Relaxed structures from a DFT study of interstitial O in a stack of amorphous Al2O3 between W(110) electrodes with 6.2 more O per nm²

They can include metastable forms and reference structures, such as a clean host or a free molecule. Learned potentials proposed many of the starting structures, and made any amorphous part.

A periodic cell (Al66O114W80), relaxed in HSE06:
260
Lattice="10.3903 0 0 -0.9665 10.9352 0 0.2203 -0.4904 27.9733" pbc="T T T"
W 0.672 0.249 0.022
W 0.202 5.748 0.014
W 7.874 8.907 -0.002
W 5.062 9.602 0.02
W 2.445 10.273 0.019
W 3.165 2.242 0.123
W 0.536 2.861 0.088
W 5.685 4.166 0.099
W 5.217 6.965 0.055
W 2.675 7.633 0.088
W 4.627 0.486 2.208
W 1.979 1.177 2.238
W 9.67 1.887 2.189
W 7.056 2.527 2.224
W 4.355 3.234 2.234
W 1.694 3.945 2.192
W 9.432 4.624 2.177
W 6.788 5.261 2.195
W 1.457 6.672 2.203
W 9.22 7.34 2.192
W 6.555 7.997 2.159
W 1.237 9.398 2.186
W 8.975 10.066 2.151
W 6.291 10.721 2.172
W 4.12 5.958 2.258
W 3.885 8.691 2.265
W 0.731 0.154 4.431
W 8.479 0.832 4.437
W 0.491 2.894 4.445
W 8.212 3.581 4.45
W 0.235 5.624 4.433
W 7.984 6.303 4.425
W -0.005 8.37 4.429
W 7.737 9.04 4.412
W 5.08 9.72 4.439
W 5.803 1.52 4.463
W 3.152 2.192 4.457
W 5.582 4.248 4.471
W 2.909 4.936 4.457
W 5.334 6.969 4.469
W 2.649 7.684 4.461
W 2.413 10.407 4.479
W 1.447 6.641 6.649
W 9.191 7.341 6.628
W 6.511 8.007 6.634
W 6.279 10.77 6.637
W 4.602 0.506 6.733
W 1.939 1.173 6.747
W 9.658 1.883 6.682
W 7.036 2.555 6.689
W 4.345 3.222 6.703
W 1.668 3.916 6.659
W 9.42 4.611 6.705
W 4.098 5.975 6.695
W 3.843 8.707 6.699
W 1.221 9.409 6.717
W 8.936 10.105 6.673
W 6.781 5.269 6.762
W 7.779 9.084 8.737
W 3.118 2.222 8.839
W 2.828 4.881 8.829
W -0.099 8.328 8.757
W 5.243 9.734 8.782
W 8.404 0.993 8.898
W 5.709 1.534 8.922
W 5.582 4.154 8.891
W 0.142 5.731 8.864
W 7.947 6.471 8.913
W 5.289 7.11 8.898
W 2.566 7.701 8.913
W 0.689 0.215 9.024
W 0.459 2.855 8.975
W 8.187 3.641 9.035
W 2.365 10.315 9.112
O 4.419 5.267 10.111
O 1.807 6.102 10.056
O 6.734 0.393 10.23
O 2.072 3.463 10.228
O 9.243 9.486 10.172
O 10.027 4.197 10.275
O 4.152 1.163 10.409
O 9.968 1.387 10.397
O 6.706 6.646 10.4
O 0.988 10.745 10.529
O 7.023 3.876 10.564
O 2.646 8.903 10.777
Al 4.332 8.344 11.043
Al 1.032 4.279 11.657
Al 6.856 -0.025 11.94
Al 4.214 5.306 11.861
Al 1.169 9.582 11.907
Al 8.737 9.608 11.91
O 8.57 -0.027 12.134
O 8.206 7.996 12.146
Al 3.984 1.123 12.248
O 4.872 6.932 12.153
Al 6.773 6.906 12.235
O 5.29 9.289 12.2
Al 9.696 1.518 12.357
O 2.583 5.228 12.416
O 0.691 7.934 12.385
O 0.717 2.706 12.512
Al 7.133 3.96 12.519
O 5.287 4.15 12.517
O 0.201 5.538 12.558
O 7.881 5.574 12.61
O 8.226 2.529 12.778
Al 9.357 6.731 12.788
O -0.336 10.32 12.809
O 5.67 0.869 12.898
O 2.343 10.519 12.877
O 3.37 2.547 13.107
Al 1.655 6.612 13.106
Al 4.964 8.303 13.732
O 3.207 8.062 13.777
Al 1.772 2.516 13.938
O 6.401 7.313 14.062
O 9.784 1.117 14.194
Al 4.789 3.484 14.174
O 6.652 3.759 14.352
Al 2.406 9.5 14.393
O 9.222 7.316 14.488
Al 8.326 2.079 14.569
Al 0.667 -0.15 14.738
Al 5.618 0.43 14.679
O 1.376 6.407 14.834
O 5.386 9.672 14.828
O 1.983 1.064 14.91
O 0.806 9.195 14.973
O 4.692 1.985 15.185
O 1.309 3.68 15.179
O 3.978 4.696 15.282
Al 7.663 7.311 15.308
O 7.053 1.183 15.462
Al 0.263 7.597 15.541
O 3.226 10.549 15.498
O 8.824 3.411 15.609
Al 2.232 5.109 15.825
Al 7.365 4.359 15.856
Al 3.335 1.038 16.153
Al -0.004 3.488 16.439
O 7.821 5.94 16.361
O 7.362 8.683 16.398
O 9.558 10.502 16.409
Al 5.73 9.31 16.561
O 6.048 3.7 16.831
Al 6.128 1.941 16.862
Al 4.474 4.474 17.072
O 2.393 6.346 17.097
O 9.778 7.742 17.112
O 0.166 5.046 17.221
O 4.511 8.304 17.227
Al 8.775 9.235 17.339
O 4.599 1.421 17.511
O -0.035 2.222 17.526
O 2.817 4.026 17.5
O 2.296 0.667 17.596
Al 0.48 0.669 17.936
Al 9.181 6.113 17.969
O 5.574 10.323 18.025
O 7.346 1.815 18.089
O 5.148 5.796 18.076
Al 3.678 6.997 18.06
Al 1.682 5.196 18.487
O 8.38 10.503 18.517
O 8.176 4.633 18.629
O 2.566 8.459 18.67
Al 4.078 9.451 18.719
Al 3.49 1.13 18.8
Al 7.811 0.332 18.966
O 7.879 6.991 19.092
Al 6.586 5.479 19.186
Al 7.791 3.049 19.275
O 0.312 6.397 19.285
Al 1.101 8.027 19.538
O 3.036 6.105 19.56
O 6.114 3.655 19.744
O 4.244 -0.154 19.759
O 1.03 1.053 19.788
O -0.012 9.28 19.807
O 3.396 2.465 19.946
O 1.045 4.116 19.856
O 4.752 8.335 20.014
O 8.577 1.724 20.133
Al 1.645 2.582 20.36
O 7.269 -0.302 20.662
Al -0.084 5.241 20.804
Al 3.464 7.274 20.776
Al 0.952 -0.337 20.887
Al 4.85 3.145 20.893
Al 7.912 7.151 20.864
O 6.485 6.041 20.973
O 1.874 7.95 21.203
Al 5.636 9.145 21.314
O 9.04 4.147 21.361
Al 4.085 0.069 21.52
Al 8.439 0.73 21.537
O 9.504 6.804 21.539
O 3.985 4.478 21.775
O 4.907 1.62 21.913
O 7.246 8.496 21.89
O 9.889 -0.233 21.953
O 2.331 0.151 22.007
O 1.148 5.538 22.128
O 1.698 2.724 22.159
O 4.116 9.672 22.214
O 4.33 7.079 22.33
O 6.238 3.78 22.376
Al 2.364 4.348 22.448
Al 5.417 5.528 22.361
Al 0.727 7.297 22.396
Al 7.984 3.552 22.532
O 7.693 1.772 22.739
Al 8.518 9.161 23.113
O -0.095 8.654 23.229
Al 5.968 2.076 23.283
Al 1.577 1.306 23.387
Al 3.65 8.4 23.498
O 2.126 7.288 23.873
O 5.949 5.857 24.083
O 2.639 4.494 24.212
O 7.621 10.418 24.205
O 5.762 0.542 24.296
O 3.13 1.631 24.295
O 0.072 2.148 24.264
O 8.105 3.864 24.31
O 8.124 7.776 24.351
O 5.303 8.663 24.412
O 2.588 9.669 24.421
O 0.991 -0.077 24.507
O 5.341 3.148 24.665
O -0.041 5.343 24.727
Al 0.829 9.236 24.727
Al 5.975 10.293 24.84
Al 4.12 0.306 24.915
Al 1.686 5.897 24.871
Al 6.485 7.354 24.892
Al 3.598 3.214 24.973
Al 9.752 3.62 24.954
Al 9.804 0.572 25.11
Al 6.534 4.495 25.185
Al 9.207 6.687 25.299
O 0.23 7.722 25.657
O 7.727 5.807 25.911
O 8.698 1.558 26.219
O 2.822 3.037 26.548
O 6.891 -0.356 26.634
O 5.162 4.894 26.579
O 2.174 5.752 26.603
O 8.795 10.18 26.613
O 4.279 0.498 26.684
O 10.168 3.61 26.726
O 6.352 7.892 26.671
O 1.091 9.65 26.689
W 0.214 7.879 27.689
W 8.627 0.347 27.885
W 8.353 2.912 27.858
W 3.222 4.472 27.931
W 8.247 5.782 27.9
W 5.943 0.999 27.968

A periodic cell (Al66O113W80), relaxed in HSE06:
259
Lattice="10.3903 0 0 -0.9665 10.9352 0 0.2203 -0.4904 27.9733" pbc="T T T"
W 0.65 0.259 0.017
W 5.717 1.499 0
W 0.174 5.722 0.014
W 5.051 9.606 0.025
W 2.423 10.267 0.007
W 3.166 2.236 0.144
W 0.541 2.861 0.076
W 5.679 4.175 0.1
W 5.217 6.966 0.056
W 2.671 7.642 0.09
W 8.967 10.076 2.146
W 4.624 0.489 2.212
W 1.976 1.179 2.239
W 9.667 1.892 2.192
W 7.056 2.54 2.223
W 4.354 3.24 2.245
W 1.695 3.947 2.199
W 9.434 4.631 2.176
W 6.787 5.269 2.201
W 1.458 6.671 2.204
W 9.215 7.348 2.184
W 6.553 8.011 2.16
W 1.232 9.398 2.186
W 6.289 10.727 2.166
W 4.12 5.965 2.26
W 3.883 8.697 2.265
W 0.736 0.16 4.433
W 8.485 0.843 4.434
W 0.496 2.903 4.449
W 0.244 5.635 4.436
W 7.992 6.314 4.424
W -0.001 8.379 4.429
W 7.74 9.05 4.41
W 5.083 9.73 4.441
W 5.81 1.528 4.462
W 3.156 2.201 4.462
W 8.218 3.592 4.452
W 5.586 4.26 4.473
W 2.914 4.946 4.464
W 5.338 6.981 4.466
W 2.656 7.691 4.468
W 2.418 10.414 4.483
W 9.202 7.356 6.63
W 6.523 8.022 6.631
W 6.294 10.781 6.634
W 4.615 0.516 6.734
W 9.672 1.897 6.689
W 7.049 2.568 6.682
W 4.355 3.236 6.702
W 1.676 3.931 6.667
W 9.434 4.628 6.706
W 4.109 5.986 6.705
W 1.456 6.654 6.662
W 3.851 8.715 6.708
W 1.233 9.422 6.721
W 8.952 10.117 6.671
W 1.951 1.187 6.753
W 6.787 5.286 6.756
W 7.799 9.102 8.738
W 3.136 2.239 8.834
W 2.83 4.895 8.843
W -0.077 8.344 8.763
W 5.265 9.755 8.778
W 8.436 1.008 8.896
W 5.732 1.559 8.906
W 5.601 4.173 8.884
W 0.148 5.743 8.893
W 7.967 6.484 8.905
W 5.32 7.127 8.894
W 2.563 7.699 8.933
W 0.712 0.234 9.032
W 0.477 2.883 8.998
W 8.209 3.664 9.006
W 2.382 10.316 9.114
O 4.433 5.26 10.129
O 1.803 6.063 10.142
O 6.766 0.447 10.225
O 9.277 9.504 10.194
O 2.113 3.479 10.263
O 10.065 4.233 10.329
O 4.188 1.177 10.408
O 10.008 1.402 10.43
O 6.731 6.649 10.424
O 1.988 -0.144 10.554
O 7.046 3.904 10.562
O 2.66 8.909 10.82
Al 4.376 8.397 10.98
Al 1.073 4.369 11.629
Al 6.89 -0.008 11.903
Al 4.266 5.353 11.862
Al 1.202 9.607 11.886
Al 8.757 9.652 11.902
O 8.59 0.005 12.178
Al 4.029 1.11 12.203
Al 6.833 6.915 12.21
O 4.912 6.984 12.174
O 8.237 8.041 12.2
O 5.286 9.329 12.206
Al 9.749 1.568 12.312
Al 7.216 3.994 12.415
O 0.773 2.78 12.525
O 5.366 4.21 12.524
O 0.706 7.98 12.458
O 2.684 5.285 12.576
O 7.962 5.603 12.63
O 8.294 2.575 12.731
O 0.309 5.587 12.685
Al 9.434 6.785 12.769
O -0.31 10.347 12.831
O 5.71 0.889 12.896
O 2.374 10.54 12.901
O 3.459 2.539 13.119
Al 1.751 6.72 13.146
Al 4.978 8.27 13.661
O 3.201 8.055 13.793
Al 1.836 2.523 13.894
Al 4.897 3.413 14.08
O 6.41 7.283 14.082
O 9.834 1.191 14.179
O 6.752 3.698 14.325
Al 2.437 9.531 14.393
Al 8.341 2.123 14.508
O 9.259 7.336 14.505
Al 0.669 -0.098 14.703
Al 5.687 0.397 14.65
O 5.367 9.619 14.816
O 2.015 1.099 14.913
O 1.501 6.553 14.996
O 0.841 9.265 15.012
O 4.78 1.978 15.197
O 1.455 3.687 15.227
O 4.088 4.663 15.221
Al 7.684 7.318 15.287
O 7.102 1.186 15.431
Al 2.364 5.145 15.548
O 3.27 10.556 15.537
O 8.919 3.434 15.587
Al 0.239 7.707 15.55
Al 7.464 4.368 15.792
Al 3.336 1.025 16.149
Al 0.06 3.543 16.426
O 7.877 5.945 16.362
O 7.319 8.649 16.415
O 9.524 10.536 16.379
Al 5.646 9.199 16.531
Al 6.051 1.992 16.756
O 6.125 3.773 16.785
Al 4.682 4.722 16.932
O 9.763 7.782 17.13
O 4.44 8.115 17.145
O 0.242 5.11 17.245
O 2.902 5.339 17.27
Al 8.728 9.277 17.304
O 4.476 1.659 17.509
O 0.129 2.289 17.517
O 2.29 0.606 17.588
Al 0.461 0.677 17.932
O 7.218 1.758 18.04
Al 9.123 6.129 17.967
O 5.406 10.235 17.97
O 5.256 5.806 18.182
Al 3.768 6.88 18.214
O 2.434 8.272 18.459
O 8.285 10.531 18.461
O 8.203 4.572 18.635
Al 1.49 5.27 18.643
Al 3.918 9.373 18.65
Al 3.438 1.14 18.805
Al 7.674 0.267 18.929
O 7.875 6.938 19.137
Al 7.716 2.977 19.228
Al 6.659 5.42 19.284
O 0.24 6.429 19.303
Al 1.017 8.065 19.512
O 2.937 6.043 19.591
O 4.127 -0.225 19.703
O 6.09 3.641 19.735
O -0.05 9.354 19.722
O 0.978 1.075 19.78
O 0.952 4.085 19.843
O 3.338 2.523 19.899
O 4.578 8.224 19.926
O 8.45 1.642 20.094
Al 1.605 2.579 20.409
O 6.197 10.514 20.601
Al 0.886 -0.321 20.885
Al 4.833 3.157 20.927
Al -0.162 5.208 20.894
Al 7.894 7.14 20.919
Al 3.362 7.184 20.862
O 6.499 6.001 21.017
O 1.804 7.962 21.14
Al 5.532 9.008 21.294
O 9 4.087 21.4
Al 4.02 0.028 21.506
Al 8.324 0.639 21.506
O 9.486 6.785 21.563
O 3.944 4.512 21.781
O 9.806 -0.28 21.903
O 4.841 1.587 21.869
O 7.19 8.467 21.891
O 2.273 0.165 21.974
O 1.158 5.542 22.071
O 1.683 2.747 22.178
O 4.035 9.618 22.163
O 6.176 3.73 22.34
O 4.393 7.116 22.291
Al 5.414 5.503 22.404
Al 0.726 7.3 22.427
Al 2.344 4.364 22.538
Al 7.928 3.483 22.56
O 7.603 1.71 22.697
O -0.102 8.665 23.227
Al 8.489 9.152 23.153
Al 5.89 2.028 23.288
Al 1.535 1.324 23.426
Al 3.648 8.403 23.541
O 2.17 7.243 23.762
O 5.929 5.825 24.086
O 0.029 2.146 24.236
O 7.586 10.42 24.192
O 5.71 0.491 24.268
O 3.097 1.639 24.301
O 8.05 3.814 24.311
O 2.587 4.529 24.272
O 8.148 7.785 24.378
O 5.301 8.631 24.397
O 2.556 9.659 24.419
O 0.949 -0.08 24.484
O 5.288 3.131 24.644
O -0.098 5.332 24.697
Al 0.798 9.245 24.774
Al 4.078 0.303 24.937
Al 6.518 7.3 24.938
Al 5.949 10.268 24.856
Al 3.554 3.236 25.023
Al 9.713 3.616 24.96
Al 1.585 6.017 24.953
Al 9.77 0.571 25.131
Al 6.51 4.458 25.243
Al 9.218 6.703 25.411
O 0.416 7.59 25.598
O 7.651 5.843 25.883
O 8.67 1.574 26.201
O 6.871 -0.347 26.63
O 2.764 3.017 26.579
O 5.101 4.878 26.575
O 2.174 5.744 26.632
O 8.769 10.191 26.588
O 4.264 0.498 26.682
O 10.189 3.595 26.704
O 6.336 7.923 26.666
O 1.03 9.661 26.663
W 0.239 7.867 27.761
W 8.625 0.365 27.883
W 8.354 2.93 27.851
W 3.218 4.476 27.948
W 8.211 5.792 27.912
W 8.107 8.436 27.936
